Relaxed structures from a DFT study of the intrinsic stacking fault on (111) in a random zinc-blende In0.25Ga0.75P alloy

They can include metastable forms and reference structures, such as a clean host or a free molecule. Learned potentials proposed many of the starting structures, and made any amorphous part.

The alloy (54 Ga, 18 In and 72 P atoms), relaxed in r2SCAN:
144
Lattice="11.8055 -6.8159 0 0 13.6318 0 0 -2.272 19.3054" pbc="T T T"
In 9.903 -5.679 0.416
In 3.893 -2.288 0.432
Ga 7.942 -2.244 0.365
Ga 9.821 1.143 0.401
Ga 1.955 1.171 0.386
Ga 5.96 1.191 0.396
Ga 7.85 4.508 0.44
Ga 11.798 4.52 0.409
Ga 0.03 4.581 0.367
Ga 3.899 4.566 0.374
Ga 1.89 7.934 0.398
In 5.898 7.9 0.412
P 7.928 -2.434 2.714
P 0.141 4.493 2.739
P 3.947 4.718 2.745
P 1.86 1.078 2.757
P 6.037 1.199 2.751
P 9.832 1.24 2.769
P 11.758 4.547 2.791
P 7.837 4.583 2.82
P 1.935 7.975 2.799
P 3.807 -2.358 2.939
P 5.902 7.955 2.938
P 9.846 -5.7 2.954
Ga 1.88 -1.156 3.56
In 5.942 -1.18 3.614
In 9.895 -1.144 3.622
Ga 0.006 2.283 3.617
In 3.925 2.326 3.564
Ga 7.906 2.337 3.632
Ga 11.785 2.299 3.565
Ga 1.985 5.733 3.584
Ga 5.906 5.711 3.644
Ga 9.801 5.651 3.61
Ga 7.876 -4.595 3.66
Ga 3.908 9.031 3.665
P 1.93 -1.125 5.889
P 11.668 2.215 5.938
P 7.909 -4.568 6.036
P 7.834 2.242 6.037
P 0.024 2.435 5.986
P 9.684 5.581 5.974
P 5.894 5.69 6.022
P 1.982 5.757 5.982
P 4.048 9.015 6.026
P 6.077 -1.226 6.135
P 9.878 -1.151 6.147
P 3.958 2.418 6.09
In 11.707 -6.782 6.794
Ga 9.833 -3.414 6.828
In 3.974 -0.006 6.817
Ga 9.777 3.364 6.818
Ga 1.987 3.523 6.78
Ga 5.934 3.474 6.831
Ga 0.015 6.835 6.805
Ga 3.956 6.801 6.832
Ga 7.835 6.809 6.815
In 1.944 10.171 6.823
Ga 5.968 -3.476 6.867
Ga 7.956 -0.006 6.874
P 2.072 3.495 9.128
P 9.767 -3.52 9.189
P 8.041 -0.079 9.233
P 9.828 3.409 9.211
P 5.927 3.558 9.199
P 7.841 6.818 9.213
P 3.934 6.863 9.223
P 0.044 6.967 9.174
P 11.649 -6.892 9.31
P 5.901 -3.464 9.25
P 3.92 -0.172 9.318
P 1.944 10.229 9.353
Ga 7.88 -2.348 9.995
In 11.786 -2.232 10.032
In 5.96 1.146 9.976
Ga 9.901 1.177 10.029
Ga 3.946 4.624 10.007
Ga 7.908 4.585 10
Ga 9.76 -5.718 10.075
Ga 3.945 -2.384 10.092
In 1.912 1.148 10.063
Ga 11.768 4.513 10.09
Ga 5.904 7.921 10.055
Ga 1.987 7.975 10.053
P 7.887 -2.428 12.377
P 9.978 1.215 12.423
P 3.787 4.604 12.399
P 8.005 4.61 12.382
P 1.964 7.929 12.439
P 9.833 -5.674 12.471
P 3.94 -2.44 12.467
P 5.912 1.158 12.469
P 5.906 7.872 12.466
P 0.048 11.392 12.475
P 11.748 -2.254 12.568
P 1.814 1.236 12.576
Ga 5.937 -3.49 13.212
Ga 9.908 3.461 13.231
Ga 3.893 6.812 13.237
Ga 7.919 6.81 13.241
Ga 1.947 10.158 13.247
Ga 11.755 -6.81 13.31
Ga 9.826 -3.441 13.292
In 7.937 -0.052 13.277
In 3.877 -0.028 13.295
Ga 1.895 3.467 13.331
In 5.9 3.513 13.296
Ga 0.034 6.819 13.262
P 6.01 -3.345 15.577
P 9.841 3.51 15.61
P 0.044 6.729 15.635
P 3.825 6.748 15.628
P 8.013 6.745 15.626
P 1.866 10.135 15.631
P 9.844 -3.41 15.688
P 0.026 0.001 15.707
P 1.94 3.409 15.715
P 7.753 -0.049 15.803
P 3.91 0.157 15.809
P 5.89 3.454 15.832
In 5.929 7.919 16.411
Ga 9.884 -5.672 16.464
In 3.918 -2.261 16.508
Ga 7.901 -2.294 16.523
Ga 11.801 -2.295 16.497
Ga 1.932 1.178 16.523
In 9.839 1.157 16.52
Ga 3.87 4.539 16.504
Ga 7.899 4.537 16.475
Ga 11.804 4.545 16.453
Ga 1.91 7.894 16.455
Ga 5.88 1.188 16.578
P 9.886 -5.572 18.835
P 7.917 4.408 18.831
P 1.851 7.867 18.835
P 0.133 11.276 18.828
P 6.019 -5.624 18.915
P 7.878 -2.259 18.907
P 11.76 -2.262 18.898
P 1.947 1.151 18.902
P 5.887 1.169 18.947
P 3.786 4.517 18.862
P 3.962 -2.142 19.032
P 9.822 1.138 19.038

The alloy (54 Ga, 18 In and 72 P atoms), relaxed in r2SCAN:
144
Lattice="11.8055 -6.8159 0 0 13.6318 0 1.9676 1.136 19.3094" pbc="T T T"
Ga 7.945 -2.243 0.359
Ga 11.836 -2.236 0.367
Ga 9.827 1.141 0.399
Ga 1.954 1.173 0.384
Ga 5.961 1.191 0.395
Ga 7.852 4.503 0.441
Ga 11.794 4.517 0.405
Ga 3.903 4.57 0.377
Ga 1.895 7.926 0.398
In 5.888 7.894 0.413
In 9.896 7.954 0.416
In 3.885 11.352 0.417
P 7.929 -2.436 2.707
P 11.941 -2.324 2.738
P 6.036 1.199 2.747
P 3.947 4.719 2.745
P 1.853 1.077 2.754
P 9.833 1.238 2.768
P 11.756 4.545 2.788
P 7.838 4.579 2.823
P 1.935 7.97 2.798
P 5.899 7.948 2.941
P 3.801 11.271 2.925
P 9.842 7.929 2.955
Ga 11.806 -4.532 3.62
In 5.938 -1.184 3.593
In 9.891 -1.144 3.624
In 3.921 2.325 3.551
Ga 7.906 2.334 3.633
Ga 11.787 2.298 3.562
Ga 9.8 5.649 3.616
Ga 1.982 5.728 3.582
Ga 1.878 12.475 3.556
Ga 5.906 5.705 3.652
Ga 3.908 9.031 3.662
Ga 7.873 9.037 3.659
P 11.674 2.22 5.936
P 1.934 12.509 5.883
P 11.818 -4.372 5.992
P 7.834 2.244 6.039
P 9.688 5.586 5.983
P 5.894 5.685 6.032
P 1.977 5.755 5.976
P 4.053 9.02 6.023
P 7.908 9.074 6.036
P 6.073 -1.222 6.11
P 9.871 -1.138 6.149
P 3.947 2.424 6.074
Ga 9.823 -3.396 6.84
In 3.98 0.004 6.798
Ga 11.822 0.022 6.8
Ga 9.782 3.363 6.823
Ga 1.98 3.522 6.783
Ga 5.922 3.458 6.831
Ga 3.949 6.802 6.819
Ga 7.832 6.818 6.813
In 11.717 6.856 6.794
In 1.95 10.175 6.824
Ga 7.938 -0.005 6.87
Ga 5.969 10.171 6.865
P 2.069 3.488 9.134
P 9.757 -3.494 9.207
P 8.009 -0.083 9.229
P 11.85 0.149 9.166
P 9.834 3.398 9.218
P 5.906 3.524 9.2
P 7.832 6.832 9.207
P 3.916 6.865 9.205
P 5.9 10.195 9.249
P 3.933 -0.159 9.294
P 11.67 6.748 9.311
P 1.955 10.233 9.356
Ga 7.886 4.579 9.936
In 11.795 -2.226 10.048
Ga 9.88 1.139 10.001
Ga 3.942 4.631 9.997
Ga 5.872 7.948 10.015
Ga 9.773 7.927 10.042
Ga 7.868 -2.331 10.052
In 1.944 1.144 10.087
In 5.95 1.126 10.069
Ga 11.78 4.518 10.088
Ga 1.979 7.978 10.06
Ga 3.947 11.279 10.091
P 7.881 4.553 12.286
P 9.867 0.982 12.38
P 3.793 4.627 12.388
P 5.76 8 12.402
P 9.954 8.019 12.413
P 7.877 -2.346 12.47
P 11.927 4.615 12.467
P 1.921 7.954 12.452
P 3.939 11.338 12.469
P 11.821 -2.268 12.588
P 5.91 0.991 12.594
P 2.027 1.182 12.611
Ga 7.922 -0.08 13.235
Ga 2.004 10.198 13.24
Ga 5.867 10.212 13.246
Ga 9.876 -3.415 13.275
Ga 3.923 -0.072 13.313
Ga 11.817 -0.012 13.296
Ga 1.968 3.438 13.341
In 5.853 3.438 13.261
In 9.864 3.36 13.264
Ga 3.858 6.84 13.257
In 7.861 6.869 13.272
Ga 11.861 6.869 13.265
P 7.994 0.053 15.597
P 11.807 6.915 15.639
P 2.013 10.119 15.621
P 5.8 10.147 15.635
P 9.983 -3.486 15.653
P 3.841 -0.104 15.682
P 11.823 0.014 15.69
P 2.024 3.423 15.73
P 3.9 6.802 15.664
P 9.701 3.363 15.791
P 5.882 3.587 15.782
P 7.858 6.843 15.812
In 7.898 -2.313 16.432
Ga 11.863 -2.256 16.461
Ga 1.97 1.14 16.467
Ga 9.876 1.121 16.528
In 5.9 1.163 16.493
In 11.805 4.548 16.509
Ga 3.915 4.599 16.538
Ga 1.976 7.922 16.495
Ga 5.833 7.928 16.477
Ga 9.859 7.935 16.485
Ga 3.877 11.28 16.464
Ga 7.844 4.598 16.591
P 11.856 -2.162 18.833
P 2.096 1.056 18.839
P 9.876 7.812 18.84
P 5.751 7.917 18.843
P 3.814 11.265 18.841
P 7.984 -2.218 18.932
P 9.85 1.153 18.909
P 3.922 4.565 18.911
P 1.93 7.959 18.898
P 5.931 1.276 19.022
P 11.79 4.54 19.032
P 7.855 4.578 18.954

The alloy (54 Ga, 18 In and 72 P atoms), relaxed in r2SCAN:
144
Lattice="11.8055 -6.8159 0 0 13.6318 0 -1.9676 1.136 19.3065" pbc="T T T"
In 9.894 -5.68 0.418
Ga 7.944 -2.244 0.356
Ga 9.826 1.143 0.399
Ga 1.95 1.175 0.391
Ga 5.96 1.189 0.391
Ga 7.854 4.508 0.441
Ga 0.031 4.578 0.37
Ga 3.895 4.567 0.381
Ga 1.895 7.928 0.4
In 5.894 7.888 0.415
Ga -0.01 11.335 0.407
In 3.887 11.346 0.417
P 7.932 -2.437 2.705
P 6.039 1.199 2.745
P 0.143 4.49 2.742
P 1.858 1.08 2.761
P 9.839 1.239 2.765
P 7.84 4.583 2.821
P 3.946 4.716 2.751
P 1.939 7.97 2.802
P -0.045 11.363 2.788
P 5.901 7.948 2.94
P 3.804 11.273 2.926
P 9.844 7.93 2.957
In 5.942 -1.183 3.593
In 9.895 -1.145 3.617
Ga 0.002 2.283 3.624
In 3.926 2.324 3.568
Ga 7.911 2.335 3.62
Ga 9.804 5.65 3.612
Ga 1.985 5.73 3.595
Ga -0.016 9.117 3.564
Ga 1.88 12.477 3.558
Ga 5.906 5.706 3.652
Ga 3.91 9.034 3.662
Ga 7.874 9.036 3.659
P 1.931 -1.116 5.887
P -0.133 9.044 5.938
P 7.839 2.242 6.021
P 0.012 2.441 5.995
P 9.689 5.583 5.975
P 5.892 5.688 6.032
P 1.977 5.757 5.994
P 4.051 9.027 6.024
P 7.901 9.068 6.037
P 6.076 -1.219 6.11
P 9.873 -1.145 6.141
P 3.955 2.426 6.095
Ga 9.818 -3.405 6.833
In 3.981 0 6.807
Ga 9.774 3.364 6.818
Ga 1.977 3.518 6.798
Ga 5.948 3.462 6.827
Ga 0.007 6.846 6.798
Ga 3.952 6.815 6.831
Ga 7.838 6.808 6.809
In 1.95 10.184 6.828
In -0.096 13.67 6.802
Ga 7.948 -0.003 6.858
Ga 5.967 10.176 6.866
P 9.747 -3.506 9.197
P 8.026 -0.076 9.214
P 9.82 3.402 9.214
P 2.065 3.482 9.151
P 5.955 3.53 9.194
P 7.852 6.817 9.203
P 3.931 6.886 9.219
P 0.025 6.987 9.163
P 3.94 -0.17 9.305
P 5.905 10.203 9.252
P -0.15 13.558 9.319
P 1.956 10.248 9.361
Ga 3.98 4.624 9.929
Ga 7.875 -2.314 10.037
In 5.965 1.127 10.034
Ga 9.866 1.166 10.033
In -0.038 4.607 10.008
Ga 7.913 4.59 10.018
Ga 1.962 7.992 10.047
Ga 5.924 7.954 10.005
In 1.937 1.117 10.088
Ga 9.765 7.926 10.067
Ga -0.048 11.32 10.082
Ga 3.953 11.27 10.127
P 3.939 4.546 12.28
P 7.885 -2.275 12.448
P 9.795 1.15 12.434
P 8.004 4.621 12.415
P 1.826 7.992 12.426
P 6.032 8.004 12.386
P 9.879 -5.643 12.457
P 5.927 0.984 12.546
P -0.15 4.631 12.533
P -0.016 11.34 12.462
P 3.947 11.274 12.521
P 1.961 0.99 12.611
Ga 5.968 -3.423 13.245
Ga 9.863 3.387 13.236
Ga 7.942 6.866 13.224
Ga 9.797 -3.407 13.301
Ga 3.963 -0.093 13.286
Ga 7.906 -0.042 13.289
In 1.931 3.428 13.299
In 5.941 3.399 13.278
Ga -0.087 6.864 13.294
In 3.937 6.863 13.265
Ga 1.92 10.209 13.25
Ga -0.048 13.569 13.278
P 6.058 -3.483 15.629
P 4.036 0.048 15.637
P 9.871 3.299 15.616
P 7.877 6.913 15.605
P 1.852 10.15 15.638
P 9.873 -3.412 15.7
P 7.9 -0.009 15.686
P -0.039 6.813 15.688
P -0.117 13.534 15.655
P 5.768 3.376 15.803
P 1.954 3.585 15.811
P 3.925 6.847 15.808
In 3.964 11.303 16.429
Ga 7.93 -2.269 16.466
Ga 5.944 1.119 16.512
Ga 9.839 1.105 16.505
In 1.937 1.158 16.506
Ga -0.035 4.591 16.518
In 7.872 4.558 16.512
Ga 1.898 7.932 16.484
Ga 5.932 7.936 16.463
Ga 9.829 7.952 16.464
Ga -0.073 11.286 16.454
Ga 3.913 4.607 16.606
P 7.921 -2.166 18.835
P 5.946 7.813 18.823
P 1.817 7.917 18.849
P -0.123 11.268 18.834
P -1.841 14.687 18.836
P 4.051 -2.226 18.929
P 9.798 1.144 18.903
P 5.917 1.153 18.9
P -0.022 4.56 18.9
P 1.988 1.273 19.031
P 7.856 4.544 19.033
P 3.918 4.581 18.965

The alloy (54 Ga, 18 In and 72 P atoms), relaxed in r2SCAN:
144
Lattice="11.8055 -6.8159 0 0 13.6318 0 1.9676 1.136 19.3056" pbc="T T T"
Ga 7.957 -2.237 0.366
Ga 11.839 -2.235 0.382
Ga 9.838 1.142 0.409
Ga 1.946 1.167 0.411
Ga 5.973 1.197 0.387
Ga 7.846 4.501 0.436
Ga 11.78 4.506 0.411
Ga 3.915 4.573 0.376
Ga 1.903 7.931 0.397
In 5.892 7.902 0.424
In 9.87 7.949 0.401
In 3.888 11.35 0.422
P 7.934 -2.429 2.714
P 6.045 1.208 2.74
P 3.957 4.718 2.744
P 11.945 -2.324 2.751
P 1.854 1.077 2.777
P 9.842 1.241 2.775
P 11.754 4.539 2.792
P 7.838 4.58 2.816
P 1.943 7.972 2.798
P 9.836 7.931 2.946
P 5.902 7.955 2.949
P 3.804 11.277 2.932
Ga 11.799 -4.535 3.626
In 5.941 -1.173 3.594
In 9.896 -1.141 3.634
In 3.929 2.325 3.558
Ga 7.912 2.337 3.631
Ga 11.794 2.296 3.571
Ga 1.991 5.729 3.581
Ga 9.798 5.651 3.607
Ga 1.875 12.471 3.565
Ga 5.91 5.708 3.652
Ga 3.909 9.037 3.668
Ga 7.876 9.043 3.665
P 11.676 2.216 5.943
P 1.927 12.507 5.896
P 11.812 -4.381 5.999
P 7.835 2.244 6.034
P 9.677 5.583 5.971
P 5.894 5.687 6.03
P 1.986 5.753 5.976
P 4.05 9.029 6.029
P 7.906 9.076 6.042
P 6.074 -1.21 6.113
P 3.954 2.423 6.082
P 9.877 -1.143 6.159
In 3.975 0.003 6.81
Ga 11.832 0.016 6.803
Ga 9.781 3.363 6.814
Ga 1.98 3.518 6.776
Ga 5.934 3.464 6.835
Ga 3.956 6.811 6.82
Ga 7.832 6.818 6.812
In 11.699 6.844 6.8
In 1.945 10.175 6.842
Ga 9.822 -3.401 6.854
Ga 7.947 -0.001 6.873
Ga 5.969 10.184 6.863
P 2.073 3.486 9.124
P 9.753 -3.498 9.223
P 8.027 -0.07 9.232
P 11.87 0.142 9.169
P 9.83 3.399 9.207
P 5.929 3.537 9.207
P 7.834 6.835 9.206
P 3.938 6.88 9.205
P 5.904 10.218 9.246
P 3.927 -0.151 9.311
P 11.633 6.726 9.317
P 1.948 10.235 9.377
In 11.799 -2.236 10.042
In 1.902 1.132 10.048
In 5.96 1.136 10.044
Ga 9.907 1.152 9.99
Ga 3.955 4.636 9.961
Ga 7.906 4.59 9.962
Ga 5.896 7.975 10.006
Ga 7.871 -2.31 10.054
Ga 11.757 4.496 10.107
Ga 9.754 7.925 10.07
Ga 1.999 7.976 10.062
Ga 3.942 11.28 10.095
P 3.822 4.612 12.322
P 7.971 4.606 12.318
P 10.009 1.044 12.356
P 1.997 7.938 12.444
P 5.886 8.104 12.381
P 7.896 -2.274 12.459
P 11.787 4.499 12.491
P 9.801 7.968 12.45
P 3.91 11.339 12.462
P 11.82 -2.311 12.574
P 5.917 1.017 12.552
P 1.789 1.058 12.554
Ga 9.878 -1.149 13.236
Ga 11.858 2.225 13.236
In 5.897 5.727 13.241
Ga 9.848 5.707 13.214
Ga 3.914 9.1 13.248
Ga 7.861 9.094 13.227
Ga 1.943 12.446 13.249
Ga 11.727 -4.564 13.335
Ga 5.885 -1.226 13.255
In 3.858 2.277 13.282
In 7.994 2.262 13.262
Ga 1.952 5.703 13.277
P 5.789 -1.21 15.624
P 9.948 -1.068 15.613
P 11.857 2.156 15.626
P 9.734 5.718 15.593
P 7.833 8.934 15.611
P 3.912 9.05 15.645
P 2.046 12.55 15.622
P 11.76 -4.545 15.724
P 2.005 5.684 15.676
P 8.023 2.348 15.787
P 3.811 2.383 15.793
P 5.874 5.642 15.784
In 7.905 -2.312 16.425
Ga 11.848 -2.245 16.442
Ga 9.806 7.912 16.437
Ga 1.939 1.139 16.488
Ga 9.922 1.132 16.515
In 5.898 1.166 16.521
In 11.792 4.541 16.473
Ga 7.874 4.594 16.536
Ga 1.984 7.917 16.487
Ga 5.85 7.918 16.463
Ga 3.881 11.298 16.452
Ga 3.906 4.587 16.564
P 11.862 -2.159 18.828
P 9.849 7.799 18.809
P 5.763 7.924 18.841
P 3.81 11.271 18.839
P 7.997 -2.21 18.932
P 2.085 1.043 18.863
P 9.871 1.159 18.908
P 3.926 4.559 18.939
P 7.862 4.581 18.921
P 1.937 7.958 18.9
P 11.775 4.533 19.01
P 5.929 1.282 19.05

The alloy (54 Ga, 18 In and 72 P atoms), relaxed in r2SCAN:
144
Lattice="11.8055 -6.8159 0 0 13.6318 0 -1.9676 1.136 19.3052" pbc="T T T"
In 9.884 -5.682 0.414
Ga 7.952 -2.246 0.373
Ga 9.839 1.136 0.416
Ga 1.943 1.172 0.397
Ga 5.958 1.195 0.388
Ga 7.84 4.512 0.44
Ga 0.049 4.562 0.372
Ga 3.901 4.566 0.369
Ga 1.914 7.927 0.399
In 5.886 7.902 0.42
Ga -0.015 11.333 0.419
In 3.881 11.351 0.415
P 7.933 -2.435 2.718
P 6.037 1.206 2.741
P 0.149 4.481 2.743
P 3.948 4.717 2.739
P 1.854 1.079 2.767
P 9.842 1.238 2.781
P 7.833 4.583 2.82
P 1.947 7.973 2.801
P -0.047 11.362 2.798
P 5.897 7.954 2.946
P 3.803 11.277 2.927
P 9.839 7.928 2.954
In 5.94 -1.175 3.593
In 9.904 -1.149 3.623
Ga -0.002 2.278 3.629
In 3.925 2.327 3.562
Ga 7.908 2.336 3.627
Ga 9.799 5.649 3.613
Ga 1.991 5.729 3.585
Ga 5.903 5.708 3.649
Ga -0.009 9.115 3.57
Ga 1.879 12.476 3.567
Ga 3.91 9.039 3.671
Ga 7.874 9.037 3.666
P -0.123 9.037 5.944
P 1.927 12.508 5.897
P 7.905 -4.559 6.044
P 7.835 2.245 6.029
P 0.012 2.433 5.999
P 9.684 5.583 5.978
P 5.893 5.69 6.028
P 1.989 5.753 5.98
P 4.053 9.03 6.031
P 6.076 -1.209 6.111
P 9.884 -1.146 6.148
P 3.957 2.423 6.087
Ga 9.824 -3.404 6.845
In 3.973 0 6.81
Ga 9.779 3.36 6.813
Ga 1.981 3.516 6.781
Ga 5.937 3.47 6.835
Ga 0.028 6.836 6.798
Ga 3.956 6.813 6.828
Ga 7.832 6.814 6.812
In 1.953 10.178 6.85
In -0.102 13.664 6.812
Ga 5.969 -3.445 6.864
Ga 7.955 -0.003 6.86
P 2.063 3.482 9.129
P 9.75 -3.5 9.212
P 5.899 -3.406 9.246
P 8.03 -0.071 9.218
P 9.823 3.393 9.205
P 5.928 3.547 9.207
P 7.829 6.827 9.207
P 3.935 6.884 9.217
P 0.06 6.966 9.161
P 3.912 -0.156 9.31
P -0.171 13.551 9.331
P 1.955 10.238 9.387
Ga 7.874 -2.31 10.038
In 5.954 1.135 9.996
Ga 9.904 1.147 9.998
In -0.018 4.591 10.028
Ga 3.944 4.633 9.959
Ga 7.91 4.587 9.985
Ga 5.903 7.984 10.003
In 1.906 1.135 10.083
Ga 9.741 7.926 10.068
Ga 1.99 7.978 10.071
Ga -0.053 11.309 10.085
Ga 3.947 11.287 10.128
P 3.804 4.603 12.318
P 7.907 -2.27 12.438
P 10.004 1.034 12.37
P 7.985 4.6 12.351
P 9.783 7.973 12.448
P 5.905 8.122 12.374
P 5.913 1.014 12.49
P 1.98 7.939 12.455
P -0.026 11.308 12.453
P 3.926 11.349 12.509
P 1.8 1.066 12.598
P -0.005 4.523 12.556
In 5.882 5.737 13.189
Ga 9.881 5.718 13.218
Ga 0.031 9.056 13.247
Ga 3.918 9.08 13.236
Ga 1.909 12.428 13.25
Ga 7.865 -4.505 13.263
Ga 5.937 -1.197 13.255
Ga 9.86 -1.157 13.269
In 7.97 2.23 13.258
Ga -0.101 2.275 13.294
In 3.899 2.275 13.303
Ga 1.932 5.695 13.276
P 6.03 -1.091 15.628
P 9.916 5.748 15.599
P 3.913 8.923 15.617
P -0.022 9.047 15.645
P 1.854 12.418 15.621
P 9.855 -1.124 15.669
P -0.137 2.363 15.657
P 1.948 5.643 15.676
P 5.804 5.713 15.713
P 7.84 9.091 15.674
P 7.938 2.168 15.783
P 4.075 2.35 15.816
Ga 1.921 7.903 16.438
Ga -0.057 11.302 16.441
In 3.971 11.313 16.421
Ga 9.817 -5.667 16.458
Ga 7.921 -2.261 16.454
Ga 5.976 1.117 16.538
Ga 9.879 1.09 16.532
In 1.934 1.17 16.501
Ga -0.024 4.572 16.474
In 7.884 4.567 16.535
Ga 5.892 7.929 16.453
Ga 3.912 4.594 16.554
P 7.929 -2.163 18.836
P 5.924 7.817 18.822
P 1.83 7.911 18.822
P -0.131 11.267 18.832
P -1.846 14.681 18.839
P 4.055 -2.211 18.929
P 9.821 1.13 18.931
P 5.925 1.152 18.927
P -0.003 4.547 18.876
P 3.914 4.583 18.933
P 1.98 1.281 19.033
P 7.847 4.541 19.056

The alloy (54 Ga, 18 In and 72 P atoms), relaxed in r2SCAN:
144
Lattice="11.8055 -6.8159 0 0 13.6318 0 0 -2.272 19.3068" pbc="T T T"
In 9.894 -5.68 0.422
In 3.881 -2.268 0.417
Ga 7.948 -2.229 0.365
Ga 9.832 1.134 0.409
Ga 1.945 1.161 0.401
Ga 5.966 1.187 0.388
Ga 3.903 4.549 0.369
Ga 7.846 4.492 0.435
Ga 11.791 4.515 0.409
Ga 0.032 4.571 0.363
Ga 1.891 7.934 0.409
In 5.89 7.913 0.433
P 7.935 -2.43 2.713
P 6.04 1.196 2.74
P 0.144 4.487 2.736
P 3.952 4.709 2.74
P 1.857 1.072 2.769
P 9.837 1.234 2.776
P 11.754 4.543 2.791
P 7.834 4.574 2.816
P 1.936 7.975 2.806
P 3.801 -2.354 2.928
P 9.843 -5.703 2.96
P 5.899 7.956 2.957
Ga 1.874 -1.162 3.566
In 5.941 -1.181 3.599
In 9.902 -1.149 3.63
Ga 0.002 2.282 3.624
In 3.929 2.32 3.561
Ga 7.907 2.332 3.628
Ga 11.787 2.299 3.573
Ga 9.795 5.647 3.61
Ga 1.991 5.728 3.579
Ga 5.906 5.705 3.647
Ga 7.876 -4.589 3.666
Ga 3.905 9.04 3.671
P 1.924 -1.124 5.894
P 11.678 2.223 5.947
P 7.905 -4.553 6.044
P 7.835 2.247 6.031
P 0.014 2.44 5.994
P 9.677 5.582 5.975
P 5.895 5.691 6.028
P 1.988 5.759 5.977
P 4.047 9.033 6.033
P 6.078 -1.211 6.115
P 3.959 2.425 6.084
P 9.882 -1.145 6.154
In 11.699 -6.781 6.795
Ga 9.826 -3.404 6.849
In 3.974 0 6.798
Ga 9.779 3.36 6.818
Ga 1.984 3.522 6.775
Ga 5.937 3.47 6.838
Ga 0.025 6.837 6.801
Ga 3.959 6.813 6.828
Ga 7.832 6.82 6.814
Ga 5.965 -3.449 6.869
Ga 7.955 0.002 6.863
In 1.948 10.181 6.855
P 2.072 3.487 9.12
P 9.752 -3.506 9.218
P 8.031 -0.065 9.22
P 9.83 3.39 9.212
P 5.934 3.544 9.211
P 7.834 6.834 9.211
P 3.942 6.878 9.218
P 0.058 6.96 9.167
P 11.636 -6.899 9.31
P 5.897 -3.415 9.253
P 3.917 -0.159 9.295
P 1.954 10.238 9.393
Ga 7.87 -2.305 10.023
In 11.793 -2.236 10.027
In 1.907 1.136 10.044
In 5.949 1.131 10.001
Ga 9.906 1.146 10.016
Ga 3.952 4.63 9.97
Ga 7.918 4.594 9.973
Ga 5.904 7.977 10.027
Ga 9.757 -5.714 10.078
Ga 3.946 -2.341 10.127
Ga 11.753 4.504 10.092
Ga 1.994 7.972 10.058
P 3.811 4.598 12.334
P 7.995 4.614 12.332
P 7.899 -2.258 12.412
P 10.005 1.038 12.396
P 1.985 7.934 12.433
P 5.905 8.114 12.409
P 9.81 -5.67 12.464
P 3.924 -2.266 12.508
P 5.898 1.011 12.498
P 1.803 1.069 12.548
P 11.782 4.518 12.466
P 0.003 4.505 12.556
Ga 7.896 -4.489 13.217
Ga 9.862 -1.183 13.248
In 7.949 2.252 13.231
In 5.898 5.712 13.219
Ga 0.057 9.076 13.22
Ga 3.9 9.103 13.224
Ga 11.74 -4.558 13.321
Ga 1.917 -1.169 13.254
Ga 5.937 -1.198 13.274
In 3.875 2.261 13.315
Ga 1.929 5.695 13.268
Ga 9.869 5.708 13.271
P 7.985 -4.485 15.597
P 9.873 -1.24 15.634
P 1.85 -1.056 15.631
P 3.823 9.019 15.596
P 0.082 9.144 15.599
P 6.037 -1.084 15.657
P 0.008 2.272 15.703
P 7.783 2.317 15.744
P 5.876 5.514 15.748
P 1.952 5.646 15.663
P 9.812 5.68 15.682
P 3.901 2.247 15.84
Ga 11.798 4.552 16.446
Ga 1.918 7.902 16.442
In 5.934 7.934 16.433
Ga 9.87 -5.667 16.453
Ga 7.929 -2.277 16.482
In 3.923 -2.235 16.479
Ga 1.926 1.138 16.514
Ga 5.894 1.147 16.532
In 9.855 1.128 16.513
Ga 0.007 4.515 16.487
Ga 3.873 4.513 16.527
Ga 7.875 4.521 16.502
P 9.88 -5.572 18.835
P 1.844 7.865 18.833
P 0.125 11.272 18.832
P 6.021 -5.606 18.94
P 11.771 -2.268 18.901
P 7.891 -2.245 18.886
P 1.947 1.127 18.904
P 5.891 1.152 18.92
P 7.898 4.404 18.861
P 3.786 4.51 18.888
P 3.957 -2.12 19.013
P 9.823 1.122 19.039
